Relaxed structures: P4/mmm MnPt(001) on I4/mcm Fe2B(101)

4 cells of MnPt(001) on 4 of Fe2B(101), with [110] along [1-1-1]; the film is strained by +4.3% and +0.8% in the plane and −2.8% along its normal. The learned potential PET-MAD placed the film on the substrate, for up to three pairs of terminations. DFT then relaxed up to 6 Å on each side of the interface, with the rest of the substrate held and the rest of the film rigid, and the same atoms of each slab alone.

The interface (28 B, 56 Fe, 32 Mn and 32 Pt atoms), relaxed in r2SCAN+rVV10:
148
Lattice="4.168 0 0 0.1164 16.1121 0 0 0 38.4" pbc="T T F"
Fe 1.745 3.475 7.038
Fe 2.816 7.503 7.038
Fe 3.887 11.531 7.038
Fe 0.79 15.559 7.038
B 1.723 1.325 7.307
B 2.794 5.353 7.307
B 3.865 9.381 7.307
B 0.768 13.409 7.307
Fe 3.807 1.857 7.577
Fe 0.71 5.885 7.577
Fe 1.781 9.913 7.577
Fe 2.852 13.941 7.577
Fe 3.807 3.998 8.662
Fe 0.71 8.025 8.662
Fe 1.781 12.053 8.662
Fe 2.852 16.081 8.662
B 0.652 0.501 8.932
B 1.723 4.529 8.932
B 2.794 8.557 8.932
B 3.865 12.585 8.932
Fe 1.701 2.379 9.201
Fe 2.772 6.407 9.201
Fe 3.844 10.435 9.201
Fe 0.747 14.463 9.201
Fe 3.771 1.828 10.287
Fe 0.673 5.856 10.287
Fe 1.745 9.884 10.287
Fe 2.816 13.912 10.287
B 0.652 3.706 10.556
B 1.723 7.734 10.556
B 2.794 11.762 10.556
B 3.865 15.79 10.556
Fe 1.665 0.209 10.826
Fe 2.736 4.238 10.826
Fe 3.807 8.266 10.826
Fe 0.71 12.294 10.826
Fe 1.665 2.35 11.911
Fe 2.736 6.378 11.911
Fe 3.807 10.406 11.911
Fe 0.71 14.434 11.911
B 3.749 2.882 12.181
B 0.652 6.91 12.181
B 1.723 10.938 12.181
B 2.794 14.966 12.181
Fe 0.638 4.747 12.447
Fe 1.705 8.779 12.428
Fe 2.786 12.816 12.435
Fe 3.742 0.728 12.451
Fe 3.771 8.249 13.509
Fe 0.692 12.288 13.528
Fe 1.648 0.201 13.565
Fe 2.705 4.222 13.558
B 0.676 10.139 13.747
B 2.718 2.087 13.798
B 3.776 6.111 13.754
B 1.763 14.175 13.789
Fe 0.626 2.596 14.107
Fe 1.673 6.605 14.073
Fe 2.753 10.647 14.055
Fe 3.844 14.688 14.102
Fe 0.549 4.747 15.149
Fe 1.642 8.759 15.067
Fe 2.745 12.778 15.078
Fe 3.692 0.717 15.153
B 3.696 9.281 15.386
B 0.642 13.296 15.446
B 1.576 1.236 15.495
B 2.604 5.266 15.471
Fe 3.716 7.12 15.677
Fe 0.663 11.107 15.688
Fe 2.691 3.109 15.779
Fe 1.772 15.172 15.78
Fe 1.623 6.665 16.815
Fe 2.734 10.591 16.801
Fe 0.616 2.649 16.9
B 2.694 8.524 16.917
B 3.814 12.482 16.898
Fe 3.871 14.579 16.897
B 0.602 0.472 16.974
B 1.651 4.542 16.979
Fe 0.612 8.887 17.125
Fe 1.761 12.887 17.177
Fe 2.726 0.99 17.279
Fe 3.709 5.155 17.29
Mn 2.933 3.27 18.813
Mn 3.318 7.548 18.825
Mn 3.39 11.781 19.044
Mn 0.93 1.346 19.106
Mn 1.288 5.476 19.067
Mn 1.384 9.812 19.121
Mn 3.219 15.516 19.218
Mn 1.121 13.728 19.273
Pt 3.307 5.513 20.675
Pt 1.245 7.579 20.69
Pt 3.109 1.518 20.828
Pt 1.067 3.482 20.766
Pt 3.383 9.592 20.76
Pt 1.23 11.639 20.902
Pt 3.25 13.607 20.966
Pt 1.164 15.646 20.973
Mn 1.179 5.56 22.54
Mn 3.284 7.536 22.53
Mn 1.077 1.57 22.644
Mn 3.187 3.565 22.574
Mn 1.227 9.539 22.587
Mn 3.297 11.547 22.64
Mn 1.188 13.607 22.691
Mn 3.271 15.656 22.674
Pt 3.201 1.524 24.381
Pt 1.131 3.538 24.381
Pt 3.23 5.552 24.381
Pt 1.16 7.566 24.381
Pt 3.259 9.58 24.381
Pt 1.19 11.594 24.381
Pt 3.288 13.608 24.381
Pt 1.219 15.623 24.381
Mn 1.117 1.524 26.154
Mn 3.215 3.538 26.154
Mn 1.146 5.552 26.154
Mn 3.244 7.566 26.154
Mn 1.175 9.58 26.154
Mn 3.274 11.594 26.154
Mn 1.204 13.608 26.154
Mn 3.303 15.623 26.154
Pt 3.201 1.524 27.927
Pt 1.131 3.538 27.927
Pt 3.23 5.552 27.927
Pt 1.16 7.566 27.927
Pt 3.259 9.58 27.927
Pt 1.19 11.594 27.927
Pt 3.288 13.608 27.927
Pt 1.219 15.623 27.927
Mn 1.117 1.524 29.7
Mn 3.215 3.538 29.7
Mn 1.146 5.552 29.7
Mn 3.244 7.566 29.7
Mn 1.175 9.58 29.7
Mn 3.274 11.594 29.7
Mn 1.204 13.608 29.7
Mn 3.303 15.623 29.7
Pt 3.201 1.524 31.473
Pt 1.131 3.538 31.473
Pt 3.23 5.552 31.473
Pt 1.16 7.566 31.473
Pt 3.259 9.58 31.473
Pt 1.19 11.594 31.473
Pt 3.288 13.608 31.473
Pt 1.219 15.623 31.473

The strained slab of P4/mmm MnPt(001) alone (32 Mn and 32 Pt atoms), relaxed in r2SCAN+rVV10:
64
Lattice="4.168 0 0 0.1164 16.1121 0 0 0 25.6" pbc="T T F"
Mn 1.083 1.482 6.627
Mn 3.181 3.496 6.627
Mn 1.112 5.51 6.627
Mn 3.21 7.524 6.627
Mn 1.141 9.538 6.627
Mn 3.239 11.552 6.627
Mn 1.17 13.566 6.627
Mn 3.268 15.58 6.627
Pt 3.167 1.482 8.333
Pt 1.097 3.496 8.333
Pt 3.196 5.51 8.333
Pt 1.126 7.524 8.333
Pt 3.225 9.538 8.333
Pt 1.155 11.552 8.333
Pt 3.254 13.566 8.333
Pt 1.184 15.58 8.333
Mn 1.083 1.482 10.148
Mn 3.181 3.497 10.148
Mn 1.112 5.51 10.148
Mn 3.21 7.524 10.148
Mn 1.141 9.538 10.148
Mn 3.239 11.553 10.148
Mn 1.17 13.566 10.148
Mn 3.268 15.581 10.148
Pt 3.167 1.483 11.913
Pt 1.097 3.497 11.913
Pt 3.196 5.511 11.913
Pt 1.126 7.525 11.913
Pt 3.225 9.539 11.913
Pt 1.155 11.553 11.913
Pt 3.254 13.567 11.913
Pt 1.185 15.581 11.913
Mn 1.083 1.483 13.687
Mn 3.181 3.497 13.687
Mn 1.112 5.511 13.687
Mn 3.21 7.525 13.687
Mn 1.141 9.539 13.687
Mn 3.239 11.553 13.687
Mn 1.17 13.567 13.687
Mn 3.268 15.581 13.687
Pt 3.167 1.483 15.46
Pt 1.097 3.497 15.46
Pt 3.196 5.511 15.46
Pt 1.126 7.525 15.46
Pt 3.225 9.539 15.46
Pt 1.155 11.553 15.46
Pt 3.254 13.567 15.46
Pt 1.185 15.581 15.46
Mn 1.083 1.483 17.233
Mn 3.181 3.497 17.233
Mn 1.112 5.511 17.233
Mn 3.21 7.525 17.233
Mn 1.141 9.539 17.233
Mn 3.239 11.553 17.233
Mn 1.17 13.567 17.233
Mn 3.268 15.581 17.233
Pt 3.167 1.483 19.006
Pt 1.097 3.497 19.006
Pt 3.196 5.511 19.006
Pt 1.126 7.525 19.006
Pt 3.225 9.539 19.006
Pt 1.155 11.553 19.006
Pt 3.254 13.567 19.006
Pt 1.185 15.581 19.006
